Relaxed structures from a DFT study of Mn on Hf's site in free-standing monolayer 1T-HfSe2

They can include metastable forms and reference structures, such as a clean host or a free molecule. Learned potentials proposed many of the starting structures, and made any amorphous part.

A slab (Hf35MnSe72, charge +2, net moment 1 μB), relaxed in r2SCAN+rVV10:
108
Lattice="22.5286 0 0 -11.2643 19.5103 0 0 0 19" pbc="T T F"
Se 5.606 1.077 7.935
Se 9.376 1.074 7.936
Se 13.146 1.074 7.93
Se 16.919 1.075 7.924
Se 0.001 4.336 7.938
Se 3.734 4.323 7.934
Se 7.499 4.335 7.924
Se 11.26 4.334 7.914
Se 15.024 4.334 7.913
Se 18.794 4.322 7.923
Se -1.87 7.591 7.95
Se 5.617 7.591 7.94
Se 9.379 7.594 7.92
Se 13.142 7.594 7.914
Se 16.908 7.592 7.928
Se 7.501 10.854 7.941
Se 11.261 10.852 7.925
Se 15.023 10.856 7.935
Se 9.389 14.117 7.936
Se 13.135 14.119 7.936
Se -7.513 17.346 7.946
Se 7.511 17.344 7.94
Se 1.769 1.022 7.994
Se 20.76 1.022 7.989
Se 1.871 7.59 7.955
Se -3.748 10.848 7.956
Se 0 10.845 7.968
Se 3.747 10.846 7.962
Se -5.632 14.101 7.958
Se -1.878 14.093 7.97
Se 1.875 14.092 7.97
Se 5.628 14.098 7.959
Se -3.761 17.34 7.959
Se -0.002 17.335 7.959
Se 3.757 17.338 7.953
Se 11.264 17.47 7.995
Mn -0.002 0.003 9.496
Hf 3.722 0.003 9.502
Hf 7.496 0.003 9.503
Hf 11.263 0.003 9.498
Hf 15.031 0.004 9.493
Hf 18.804 0.004 9.493
Hf -1.863 3.226 9.491
Hf 1.859 3.228 9.496
Hf 5.618 3.246 9.487
Hf 16.904 3.25 9.471
Hf 9.381 3.254 9.477
Hf 13.143 3.253 9.471
Hf -3.749 6.494 9.49
Hf -0.001 6.495 9.511
Hf 3.747 6.495 9.502
Hf 7.505 6.503 9.481
Hf 11.263 6.506 9.469
Hf 15.02 6.505 9.47
Hf -5.633 9.757 9.496
Hf -1.879 9.755 9.521
Hf 1.876 9.755 9.525
Hf 5.63 9.757 9.507
Hf 9.386 9.761 9.482
Hf 13.139 9.762 9.477
Hf -7.517 13.02 9.503
Hf -3.759 13.013 9.525
Hf -0.001 13.01 9.533
Hf 3.756 13.012 9.528
Hf 7.514 13.02 9.504
Hf 11.262 13.022 9.489
Hf -9.404 16.286 9.501
Hf -5.645 16.269 9.519
Hf -1.882 16.263 9.526
Hf 1.879 16.263 9.525
Hf 5.642 16.268 9.513
Hf 9.399 16.288 9.499
Se -0.003 2.046 10.999
Se 7.504 2.177 11.046
Se 11.265 2.18 11.04
Se 15.024 2.177 11.036
Se 18.774 2.17 11.046
Se 5.632 5.416 11.047
Se 9.388 5.423 11.034
Se 13.141 5.422 11.028
Se 16.893 5.414 11.034
Se 7.516 8.669 11.048
Se 11.264 8.671 11.035
Se 15.011 8.667 11.039
Se 9.392 11.928 11.05
Se 13.134 11.926 11.047
Se -9.5 18.493 11.003
Se 9.493 18.493 11
Se 3.749 2.17 11.057
Se -1.877 5.395 11.058
Se 1.869 5.396 11.065
Se -3.764 8.659 11.059
Se -0.003 8.663 11.076
Se 3.759 8.661 11.068
Se -5.648 11.924 11.065
Se -1.884 11.921 11.085
Se 1.88 11.923 11.087
Se 5.645 11.927 11.07
Se -7.532 15.194 11.07
Se -3.765 15.182 11.081
Se -0.001 15.183 11.086
Se 3.763 15.184 11.08
Se 7.528 15.196 11.068
Se 11.262 15.182 11.058
Se -5.659 18.439 11.069
Se -1.885 18.443 11.066
Se 1.885 18.444 11.062
Se 5.655 18.441 11.061

A slab (Hf35MnSe72, charge +2, net moment 3 μB), relaxed in r2SCAN+rVV10:
108
Lattice="22.5286 0 0 -11.2643 19.5103 0 0 0 19" pbc="T T F"
Se 5.606 1.08 7.912
Se 9.387 1.086 7.933
Se -0.008 4.331 7.929
Se 3.736 4.323 7.917
Se 7.512 4.34 7.932
Se 18.782 4.319 7.945
Se -1.881 7.579 7.94
Se 1.872 7.584 7.934
Se 5.63 7.591 7.941
Se -3.76 10.836 7.936
Se 0 10.837 7.932
Se 3.759 10.845 7.946
Se -5.643 14.094 7.932
Se -1.879 14.092 7.925
Se 1.886 14.096 7.942
Se 13.127 14.111 7.943
Se -7.524 17.342 7.924
Se -3.764 17.344 7.922
Se 0.008 17.347 7.936
Se 1.759 1.02 7.981
Se 20.752 1.02 8.001
Se 13.156 1.085 7.956
Se 16.919 1.08 7.956
Se 11.271 4.341 7.954
Se 15.022 4.336 7.96
Se 9.392 7.595 7.956
Se 13.142 7.59 7.963
Se 16.897 7.582 7.954
Se 11.263 10.845 7.961
Se 15.013 10.844 7.952
Se 7.514 10.853 7.961
Se 5.642 14.103 7.966
Se 9.391 14.116 7.959
Se 3.771 17.347 7.962
Se 7.513 17.346 7.962
Se 11.256 17.467 8.004
Mn -0.001 0.002 9.498
Hf 3.722 0.001 9.475
Hf 7.496 0.002 9.476
Hf 11.264 0.002 9.499
Hf 15.031 0.002 9.52
Hf 18.805 0.002 9.517
Hf -1.863 3.227 9.498
Hf 1.86 3.226 9.48
Hf 5.619 3.247 9.47
Hf 16.906 3.248 9.512
Hf 9.382 3.252 9.496
Hf 13.144 3.252 9.517
Hf -3.749 6.494 9.507
Hf -0.001 6.493 9.497
Hf 3.747 6.494 9.487
Hf 7.505 6.503 9.499
Hf 11.263 6.505 9.52
Hf 15.021 6.503 9.519
Hf -5.633 9.757 9.506
Hf -1.878 9.753 9.494
Hf 1.876 9.753 9.495
Hf 5.631 9.757 9.508
Hf 9.386 9.76 9.519
Hf 13.14 9.761 9.518
Hf -7.517 13.019 9.501
Hf -3.759 13.011 9.487
Hf -0.001 13.009 9.487
Hf 3.757 13.011 9.512
Hf 7.515 13.019 9.525
Hf 11.263 13.021 9.513
Hf -9.403 16.287 9.499
Hf -5.644 16.267 9.486
Hf -1.882 16.262 9.482
Hf 1.88 16.262 9.505
Hf 5.643 16.267 9.533
Hf 9.402 16.287 9.521
Se 0.006 2.046 10.994
Se 3.748 2.165 11.036
Se 7.492 2.164 11.038
Se 1.87 5.394 11.048
Se 5.621 5.407 11.043
Se -1.881 11.926 11.046
Se -3.76 15.182 11.041
Se -0.009 15.177 11.048
Se -5.659 18.436 11.039
Se -1.894 18.43 11.042
Se -9.49 18.495 10.994
Se 9.503 18.496 11.015
Se 11.256 2.166 11.063
Se 15.026 2.169 11.075
Se 18.787 2.17 11.072
Se -1.865 5.398 11.061
Se 9.377 5.415 11.064
Se 13.142 5.419 11.079
Se 16.906 5.417 11.072
Se -3.75 8.668 11.059
Se -0.001 8.667 11.051
Se 3.748 8.659 11.053
Se 7.504 8.667 11.068
Se 11.264 8.675 11.079
Se 15.023 8.676 11.074
Se -5.634 11.934 11.054
Se 1.87 11.922 11.055
Se 5.632 11.925 11.072
Se 9.391 11.932 11.078
Se 13.144 11.936 11.069
Se -7.52 15.199 11.056
Se 3.75 15.177 11.074
Se 7.528 15.196 11.088
Se 11.271 15.187 11.073
Se 1.876 18.43 11.065
Se 5.657 18.437 11.085

A slab (Hf35MnSe72, charge +1, net moment 2 μB), relaxed in r2SCAN+rVV10:
108
Lattice="22.5286 0 0 -11.2643 19.5103 0 0 0 19" pbc="T T F"
Se 5.609 1.077 7.934
Se 9.38 1.077 7.941
Se 13.149 1.077 7.943
Se 16.92 1.077 7.936
Se 0 4.331 7.939
Se 3.737 4.319 7.934
Se 7.505 4.333 7.934
Se 11.265 4.333 7.935
Se 15.024 4.332 7.935
Se 18.791 4.318 7.935
Se -1.873 7.583 7.948
Se 1.873 7.583 7.948
Se 5.624 7.585 7.941
Se 9.385 7.589 7.936
Se 13.144 7.588 7.936
Se 16.905 7.585 7.941
Se -3.752 10.841 7.949
Se 7.508 10.849 7.943
Se 11.264 10.845 7.937
Se 15.02 10.848 7.942
Se -5.634 14.096 7.949
Se 9.393 14.114 7.937
Se 13.135 14.114 7.936
Se -7.513 17.344 7.941
Se -3.761 17.341 7.949
Se 7.513 17.344 7.942
Se 1.768 1.021 7.994
Se 20.759 1.021 7.996
Se 0 10.839 7.952
Se 3.753 10.841 7.95
Se -1.878 14.091 7.952
Se 1.879 14.092 7.954
Se 5.635 14.097 7.951
Se 0.001 17.339 7.951
Se 3.761 17.341 7.951
Se 11.264 17.467 7.997
Mn 0 0 9.497
Hf 3.722 -0.001 9.496
Hf 7.496 0 9.499
Hf 11.264 0 9.501
Hf 15.032 0 9.501
Hf 18.805 0.001 9.499
Hf -1.862 3.223 9.497
Hf 1.859 3.224 9.495
Hf 5.618 3.244 9.488
Hf 16.906 3.246 9.489
Hf 9.382 3.25 9.49
Hf 13.144 3.25 9.492
Hf -3.748 6.491 9.498
Hf 0 6.491 9.507
Hf 3.748 6.492 9.497
Hf 7.506 6.5 9.49
Hf 11.264 6.503 9.491
Hf 15.022 6.502 9.491
Hf -5.632 9.755 9.499
Hf -1.877 9.751 9.508
Hf 1.877 9.752 9.508
Hf 5.632 9.755 9.501
Hf 9.387 9.757 9.493
Hf 13.141 9.759 9.492
Hf -7.515 13.018 9.5
Hf -3.758 13.009 9.509
Hf 0 13.007 9.511
Hf 3.758 13.009 9.511
Hf 7.516 13.017 9.501
Hf 11.263 13.019 9.491
Hf -9.403 16.284 9.498
Hf -5.643 16.266 9.507
Hf -1.881 16.26 9.51
Hf 1.881 16.26 9.511
Hf 5.644 16.266 9.51
Hf 9.402 16.286 9.499
Se 0 2.043 10.998
Se 7.502 2.169 11.048
Se 5.629 5.412 11.048
Se 9.385 5.418 11.048
Se 13.143 5.419 11.049
Se 16.9 5.413 11.049
Se 11.264 8.672 11.049
Se -9.496 18.489 10.998
Se 9.496 18.489 10.999
Se 3.75 2.165 11.053
Se 11.264 2.171 11.051
Se 15.027 2.169 11.05
Se 18.779 2.165 11.055
Se -1.871 5.395 11.06
Se 1.871 5.394 11.06
Se -3.757 8.661 11.057
Se 0 8.664 11.063
Se 3.756 8.66 11.057
Se 7.512 8.669 11.051
Se 15.017 8.669 11.051
Se -5.642 11.926 11.058
Se -1.88 11.921 11.065
Se 1.879 11.921 11.066
Se 5.642 11.926 11.059
Se 9.391 11.928 11.051
Se 13.138 11.928 11.05
Se -7.528 15.193 11.062
Se -3.761 15.178 11.064
Se 0 15.177 11.066
Se 3.761 15.178 11.066
Se 7.529 15.193 11.063
Se 11.265 15.18 11.056
Se -5.658 18.433 11.061
Se -1.886 18.433 11.058
Se 1.885 18.433 11.06
Se 5.657 18.434 11.063

A slab (Hf35MnSe72, charge +1, net moment 4 μB), relaxed in r2SCAN+rVV10:
108
Lattice="22.5286 0 0 -11.2643 19.5103 0 0 0 19" pbc="T T F"
Se 5.609 1.077 7.933
Se 9.381 1.077 7.941
Se 13.149 1.078 7.944
Se 16.92 1.077 7.938
Se 0 4.331 7.939
Se 3.737 4.319 7.933
Se 7.506 4.333 7.934
Se 11.266 4.334 7.937
Se 15.024 4.333 7.937
Se 18.791 4.318 7.936
Se -1.874 7.582 7.948
Se 1.873 7.583 7.947
Se 5.624 7.585 7.941
Se 9.386 7.59 7.937
Se 13.144 7.588 7.938
Se 16.904 7.584 7.943
Se -3.752 10.84 7.949
Se 7.509 10.849 7.945
Se 11.265 10.845 7.939
Se 15.02 10.848 7.943
Se -5.635 14.096 7.949
Se 9.393 14.114 7.939
Se 13.135 14.114 7.937
Se -7.513 17.343 7.94
Se -3.761 17.341 7.948
Se 7.513 17.344 7.944
Se 1.768 1.02 7.995
Se 20.759 1.021 7.996
Se 0 10.839 7.951
Se 3.753 10.841 7.95
Se -1.878 14.091 7.952
Se 1.88 14.092 7.954
Se 5.635 14.097 7.953
Se 0.001 17.339 7.951
Se 3.762 17.341 7.953
Se 11.264 17.468 7.998
Mn 0 0 9.497
Hf 7.497 0 9.498
Hf 11.265 0 9.501
Hf 15.033 0 9.503
Hf 18.807 0.002 9.5
Hf -1.862 3.223 9.498
Hf 1.858 3.224 9.494
Hf 5.617 3.242 9.486
Hf 13.143 3.25 9.494
Hf 16.905 3.246 9.49
Hf 9.381 3.251 9.49
Hf -3.747 6.491 9.499
Hf 0.001 6.491 9.507
Hf 3.749 6.491 9.497
Hf 7.506 6.499 9.491
Hf 11.265 6.503 9.493
Hf 15.022 6.502 9.494
Hf -5.632 9.755 9.501
Hf -1.877 9.751 9.508
Hf 1.878 9.752 9.507
Hf 5.632 9.755 9.502
Hf 9.387 9.757 9.495
Hf 13.141 9.76 9.495
Hf -7.515 13.018 9.501
Hf -3.758 13.01 9.508
Hf 0.001 13.006 9.51
Hf 3.759 13.01 9.512
Hf 7.517 13.018 9.502
Hf 11.263 13.019 9.493
Hf -9.403 16.283 9.499
Hf -5.642 16.266 9.507
Hf -1.88 16.26 9.509
Hf 1.882 16.26 9.512
Hf 5.645 16.267 9.512
Hf 9.402 16.287 9.502
Hf -7.543 19.508 9.495
Se 0.001 2.043 10.997
Se 7.501 2.168 11.047
Se 5.628 5.412 11.047
Se 9.385 5.418 11.049
Se -9.496 18.49 10.997
Se 9.497 18.49 10.999
Se 3.751 2.165 11.052
Se 11.264 2.171 11.052
Se 15.027 2.169 11.052
Se 18.779 2.165 11.056
Se -1.871 5.395 11.06
Se 1.871 5.394 11.059
Se 13.143 5.419 11.051
Se 16.9 5.413 11.051
Se -3.756 8.661 11.058
Se 0 8.664 11.063
Se 3.756 8.66 11.057
Se 7.512 8.668 11.053
Se 11.265 8.672 11.052
Se 15.018 8.669 11.053
Se -5.641 11.926 11.059
Se -1.88 11.921 11.065
Se 1.879 11.92 11.066
Se 5.642 11.925 11.061
Se 9.392 11.929 11.054
Se 13.138 11.928 11.052
Se -7.527 15.193 11.062
Se -3.761 15.178 11.064
Se -0.001 15.177 11.066
Se 3.76 15.177 11.067
Se 7.529 15.193 11.065
Se 11.265 15.18 11.057
Se -5.657 18.433 11.06
Se -1.886 18.433 11.058
Se 1.884 18.433 11.06
Se 5.657 18.434 11.065

A slab (Hf35MnSe72, charge +1, net moment 2 μB), relaxed in r2SCAN+rVV10:
108
Lattice="22.5286 0 0 -11.2643 19.5103 0 0 0 19" pbc="T T F"
Se 5.606 1.079 7.94
Se 9.377 1.08 7.943
Se 13.148 1.08 7.941
Se 16.92 1.08 7.935
Se 0.001 4.332 7.947
Se 3.735 4.319 7.941
Se 7.503 4.334 7.937
Se 11.263 4.335 7.935
Se 15.023 4.335 7.935
Se 18.793 4.321 7.938
Se 5.621 7.585 7.941
Se 9.384 7.59 7.933
Se 13.143 7.59 7.934
Se 16.905 7.587 7.941
Se -3.753 10.843 7.948
Se -0.001 10.84 7.95
Se 3.751 10.842 7.946
Se 11.264 10.847 7.933
Se 7.507 10.851 7.938
Se 15.02 10.852 7.94
Se -1.88 14.095 7.95
Se 1.877 14.094 7.948
Se 5.634 14.1 7.946
Se 9.394 14.118 7.933
Se 13.135 14.12 7.935
Se -7.513 17.348 7.946
Se -0.002 17.343 7.948
Se 3.761 17.345 7.948
Se 7.514 17.347 7.94
Se 1.77 1.024 8.003
Se 20.758 1.025 7.998
Se -1.873 7.583 7.951
Se 1.871 7.582 7.951
Se -5.636 14.1 7.95
Se -3.764 17.345 7.951
Se 11.264 17.472 8.002
Mn -0.001 0.001 9.501
Hf 3.723 0.002 9.505
Hf 7.497 0.002 9.504
Hf 11.264 0.003 9.5
Hf 15.033 0.003 9.499
Hf 18.806 0.003 9.499
Hf -1.861 3.223 9.504
Hf 1.858 3.226 9.505
Hf 5.617 3.245 9.496
Hf 16.906 3.248 9.488
Hf 9.381 3.254 9.492
Hf 13.144 3.252 9.492
Hf -3.747 6.491 9.501
Hf 0 6.493 9.513
Hf 3.748 6.493 9.502
Hf 7.506 6.502 9.49
Hf 11.265 6.505 9.489
Hf 15.022 6.504 9.491
Hf -5.632 9.755 9.499
Hf -1.878 9.753 9.508
Hf 1.876 9.753 9.507
Hf 5.63 9.756 9.498
Hf 9.387 9.76 9.488
Hf 13.14 9.762 9.489
Hf -7.515 13.019 9.499
Hf -3.759 13.012 9.508
Hf -0.001 13.008 9.507
Hf 3.756 13.012 9.505
Hf 7.514 13.018 9.494
Hf 11.261 13.021 9.49
Hf -9.402 16.283 9.501
Hf -5.644 16.269 9.51
Hf -1.882 16.261 9.508
Hf 1.88 16.262 9.507
Hf 5.643 16.269 9.504
Hf 9.398 16.286 9.5
Se -0.001 2.045 11.006
Se 15.026 2.171 11.05
Se 9.385 5.422 11.049
Se 13.142 5.422 11.048
Se 16.897 5.415 11.05
Se 7.512 8.673 11.048
Se 11.263 8.675 11.046
Se 15.015 8.672 11.05
Se 9.389 11.931 11.047
Se 13.136 11.93 11.048
Se -9.5 18.491 11.002
Se 9.494 18.49 11
Se 3.751 2.167 11.062
Se 7.503 2.171 11.052
Se 11.264 2.173 11.051
Se 18.776 2.166 11.057
Se -1.873 5.397 11.065
Se 1.871 5.399 11.067
Se 5.629 5.417 11.052
Se -3.758 8.665 11.058
Se 0 8.669 11.065
Se 3.756 8.665 11.057
Se -5.643 11.929 11.058
Se -1.88 11.924 11.063
Se 1.879 11.924 11.062
Se 5.641 11.929 11.054
Se -7.529 15.195 11.065
Se -3.76 15.179 11.064
Se 0 15.179 11.063
Se 3.76 15.179 11.061
Se 7.527 15.194 11.06
Se 11.262 15.179 11.056
Se -5.657 18.434 11.067
Se -1.886 18.434 11.059
Se 1.885 18.434 11.057
Se 5.656 18.435 11.06

A slab (Hf35MnSe72, net moment 3 μB), relaxed in r2SCAN+rVV10:
108
Lattice="22.5286 0 0 -11.2643 19.5103 0 0 0 19" pbc="T T F"
Se 5.609 1.077 7.935
Se 9.38 1.078 7.943
Se 13.149 1.078 7.944
Se 16.919 1.077 7.937
Se 0 4.333 7.94
Se 3.738 4.319 7.935
Se 7.506 4.334 7.937
Se 11.265 4.334 7.938
Se 15.023 4.333 7.937
Se 18.791 4.319 7.936
Se -1.873 7.583 7.95
Se 1.873 7.583 7.95
Se 5.624 7.585 7.943
Se 9.385 7.589 7.938
Se 13.144 7.589 7.938
Se 16.904 7.585 7.943
Se 7.508 10.848 7.945
Se 11.264 10.844 7.939
Se 15.02 10.849 7.944
Se 9.393 14.114 7.939
Se 13.135 14.114 7.938
Se -7.512 17.343 7.942
Se 7.512 17.343 7.943
Se 1.769 1.021 7.996
Se 20.758 1.021 7.997
Se -3.752 10.841 7.951
Se 0 10.839 7.954
Se 3.753 10.841 7.952
Se -5.635 14.096 7.952
Se -1.878 14.091 7.954
Se 1.878 14.091 7.955
Se 5.634 14.097 7.953
Se -3.76 17.341 7.951
Se 0 17.339 7.952
Se 3.761 17.341 7.952
Se 11.264 17.467 7.999
Mn 0 0 9.496
Hf 3.722 0 9.496
Hf 7.496 0.001 9.499
Hf 11.264 0 9.501
Hf 15.032 0.001 9.501
Hf 18.805 0.001 9.498
Hf -1.861 3.222 9.497
Hf 1.86 3.224 9.494
Hf 5.619 3.245 9.488
Hf 16.907 3.247 9.488
Hf 9.383 3.251 9.492
Hf 13.145 3.25 9.493
Hf -3.747 6.491 9.498
Hf 0 6.49 9.507
Hf 3.748 6.492 9.498
Hf 7.507 6.501 9.492
Hf 11.265 6.504 9.492
Hf 15.022 6.502 9.492
Hf -5.632 9.755 9.5
Hf -1.878 9.751 9.509
Hf 1.876 9.751 9.509
Hf 5.632 9.755 9.502
Hf 9.388 9.758 9.494
Hf 13.141 9.76 9.493
Hf -7.516 13.019 9.502
Hf -3.758 13.01 9.509
Hf 0 13.007 9.511
Hf 3.758 13.009 9.511
Hf 7.517 13.018 9.501
Hf 11.263 13.021 9.492
Hf -5.645 16.267 9.507
Hf -1.882 16.26 9.51
Hf 1.88 16.26 9.51
Hf 5.641 16.265 9.509
Hf 9.4 16.288 9.5
Hf 13.124 16.285 9.498
Se 0.001 2.043 10.995
Se 7.502 2.169 11.047
Se 15.027 2.169 11.049
Se 5.629 5.413 11.047
Se 9.385 5.419 11.048
Se 13.143 5.419 11.049
Se 16.9 5.413 11.048
Se 11.265 8.672 11.05
Se 13.138 11.928 11.05
Se -9.496 18.49 10.995
Se 9.496 18.49 10.996
Se 3.751 2.166 11.051
Se 11.264 2.171 11.05
Se 18.778 2.166 11.053
Se -1.871 5.395 11.059
Se 1.871 5.394 11.059
Se -3.757 8.661 11.056
Se 0 8.664 11.062
Se 3.756 8.66 11.057
Se 7.512 8.669 11.051
Se 15.017 8.669 11.051
Se -5.642 11.926 11.058
Se -1.88 11.921 11.064
Se 1.879 11.921 11.065
Se 5.642 11.926 11.059
Se 9.391 11.929 11.051
Se -7.527 15.193 11.061
Se -3.761 15.178 11.063
Se 0 15.177 11.065
Se 3.761 15.178 11.065
Se 7.528 15.193 11.062
Se 11.265 15.179 11.055
Se -5.658 18.434 11.06
Se -1.886 18.434 11.057
Se 1.885 18.433 11.058
Se 5.657 18.434 11.061

A slab (Hf35MnSe72, net moment 5 μB), relaxed in r2SCAN+rVV10:
108
Lattice="22.5286 0 0 -11.2643 19.5103 0 0 0 19" pbc="T T F"
Se 1.912 1.105 7.808
Se 5.676 1.093 7.861
Se 9.405 1.079 7.923
Se -0.031 4.335 7.894
Se 11.286 4.339 7.928
Se 15.037 4.325 7.95
Se 3.784 4.37 7.862
Se 7.539 4.353 7.894
Se -1.879 7.584 7.94
Se 1.871 7.594 7.927
Se 5.637 7.606 7.924
Se 9.4 7.605 7.928
Se 13.154 7.595 7.937
Se 16.908 7.585 7.945
Se -3.752 10.841 7.947
Se 15.022 10.852 7.945
Se -5.637 14.092 7.94
Se -7.526 17.315 7.894
Se -3.752 17.335 7.926
Se 16.939 1.047 8.006
Se 20.699 0.997 8.03
Se 13.159 1.075 7.956
Se 18.782 4.308 7.951
Se -0.003 10.841 7.952
Se 3.752 10.851 7.956
Se 7.509 10.859 7.956
Se 11.264 10.861 7.95
Se -1.878 14.088 7.952
Se 1.879 14.092 7.973
Se 5.627 14.107 7.992
Se 9.376 14.146 8.006
Se 13.121 14.114 7.952
Se 0.008 17.335 7.955
Se 3.766 17.331 7.991
Se 7.507 17.341 8.044
Se 11.212 17.428 8.033
Hf 3.703 0.037 9.348
Hf 1.882 3.189 9.348
Hf 5.631 3.251 9.417
Mn 0 0.002 9.5
Hf 7.49 0.001 9.47
Hf 11.264 0.001 9.5
Hf 15.039 0 9.531
Hf -1.832 3.173 9.5
Hf 13.153 3.249 9.499
Hf 16.922 3.232 9.513
Hf 9.389 3.251 9.466
Hf -3.735 6.472 9.499
Hf 0.007 6.47 9.488
Hf 3.745 6.486 9.471
Hf 7.509 6.507 9.466
Hf 11.271 6.507 9.484
Hf 15.032 6.5 9.494
Hf -1.88 9.742 9.507
Hf 1.874 9.743 9.503
Hf -5.632 9.756 9.499
Hf 5.632 9.755 9.501
Hf 9.39 9.766 9.499
Hf 13.144 9.77 9.494
Hf -7.528 13.04 9.5
Hf -3.769 13.013 9.507
Hf -0.006 13.004 9.518
Hf 3.754 13.003 9.535
Hf 7.519 13.024 9.53
Hf 11.257 13.041 9.513
Hf -9.434 16.336 9.501
Hf -5.66 16.283 9.486
Hf -1.89 16.262 9.502
Hf 1.873 16.261 9.535
Hf 5.631 16.259 9.582
Hf 9.377 16.322 9.654
Hf 7.558 19.475 9.651
Se 0.052 2.083 10.971
Se 3.758 2.169 10.957
Se 7.497 2.18 11.009
Se 11.256 2.176 11.046
Se -1.858 5.398 11.048
Se 1.888 5.365 10.995
Se 5.636 5.403 11.009
Se 9.385 5.419 11.029
Se 13.142 5.424 11.049
Se 3.755 8.651 11.045
Se 7.513 8.66 11.047
Se 11.268 8.67 11.049
Se -7.519 15.204 11.049
Se -1.895 18.437 11.045
Se -9.435 18.515 10.968
Se -5.675 18.464 10.994
Se 15.016 2.177 11.074
Se 18.79 2.195 11.106
Se 16.9 5.419 11.06
Se -3.758 8.66 11.055
Se 0 8.65 11.051
Se 15.017 8.67 11.053
Se -5.644 11.927 11.055
Se -1.89 11.916 11.064
Se 1.864 11.906 11.074
Se 5.628 11.905 11.078
Se 9.392 11.917 11.075
Se 13.143 11.927 11.06
Se 7.48 15.141 11.139
Se -3.773 15.186 11.051
Se -0.021 15.172 11.073
Se 3.726 15.159 11.107
Se 11.296 15.176 11.106
Se 1.859 18.432 11.077
Se 5.588 18.419 11.138
Se 9.349 18.406 11.192

A slab (Hf35MnSe72, net moment 3 μB), relaxed in HSE06:
108
Lattice="22.623 0 0 -11.3115 19.5921 0 0 0 19" pbc="T T F"
Se 5.634 1.083 7.942
Se 9.419 1.082 7.943
Se 13.203 1.082 7.942
Se 16.989 1.082 7.939
Se 3.755 4.338 7.942
Se 18.87 4.338 7.939
Se 0.001 4.351 7.948
Se 7.536 4.35 7.938
Se 11.311 4.351 7.935
Se 15.087 4.351 7.936
Se -1.88 7.614 7.95
Se 5.647 7.616 7.942
Se 9.424 7.62 7.934
Se 13.199 7.62 7.934
Se 16.976 7.616 7.941
Se -3.767 10.886 7.947
Se 0 10.883 7.949
Se 3.768 10.886 7.947
Se 7.539 10.893 7.94
Se 11.312 10.89 7.935
Se 15.084 10.894 7.941
Se -5.658 14.157 7.95
Se -1.886 14.151 7.949
Se 1.886 14.151 7.949
Se 5.658 14.157 7.949
Se 9.433 14.173 7.939
Se 13.191 14.173 7.939
Se -7.544 17.417 7.948
Se 0 17.413 7.948
Se 3.778 17.415 7.95
Se 7.545 17.417 7.947
Se 1.789 1.033 7.999
Se 20.832 1.034 7.997
Se 1.881 7.614 7.95
Se -3.777 17.415 7.951
Se 11.311 17.526 7.999
Mn -0.001 0 9.504
Hf 3.742 0 9.506
Hf 7.53 0.001 9.502
Hf 11.312 0 9.5
Hf 15.094 0.001 9.501
Hf 18.88 0.001 9.504
Hf -1.871 3.239 9.505
Hf 1.869 3.241 9.505
Hf 5.644 3.26 9.495
Hf 9.423 3.265 9.492
Hf 13.199 3.264 9.492
Hf 16.977 3.261 9.491
Hf -3.764 6.52 9.499
Hf 0.001 6.52 9.512
Hf 3.765 6.521 9.501
Hf 7.539 6.528 9.491
Hf 11.312 6.531 9.489
Hf 15.085 6.529 9.491
Hf -5.655 9.796 9.497
Hf -1.885 9.793 9.506
Hf 1.884 9.793 9.506
Hf 5.656 9.796 9.498
Hf 9.427 9.799 9.49
Hf 13.197 9.8 9.49
Hf -7.545 13.071 9.5
Hf -3.773 13.064 9.505
Hf 0 13.062 9.505
Hf 3.773 13.063 9.505
Hf 7.547 13.071 9.498
Hf 11.311 13.073 9.492
Hf -9.441 16.349 9.505
Hf -5.666 16.334 9.51
Hf -1.889 16.328 9.507
Hf 1.887 16.328 9.506
Hf 5.664 16.332 9.51
Hf 9.437 16.352 9.506
Se 0 2.067 11.011
Se 9.426 5.442 11.048
Se 13.197 5.443 11.047
Se 16.969 5.438 11.05
Se 7.544 8.707 11.049
Se 11.312 8.709 11.046
Se 15.08 8.707 11.049
Se 9.429 11.976 11.049
Se 13.194 11.976 11.049
Se -9.523 18.559 11.01
Se 9.521 18.559 11.011
Se 3.769 2.176 11.061
Se 7.537 2.178 11.052
Se 11.312 2.18 11.05
Se 15.087 2.178 11.05
Se 18.854 2.176 11.059
Se -1.88 5.423 11.064
Se 1.881 5.424 11.066
Se 5.655 5.439 11.051
Se -3.772 8.7 11.056
Se 0 8.705 11.063
Se 3.773 8.701 11.057
Se -5.663 11.975 11.056
Se -1.887 11.972 11.061
Se 1.887 11.973 11.061
Se 5.664 11.976 11.055
Se -3.773 15.24 11.062
Se 0 15.24 11.062
Se 3.774 15.24 11.062
Se 11.312 15.238 11.059
Se -7.555 15.253 11.065
Se 7.555 15.252 11.064
Se -5.676 18.508 11.066
Se -1.891 18.509 11.058
Se 1.891 18.509 11.057
Se 5.675 18.509 11.064
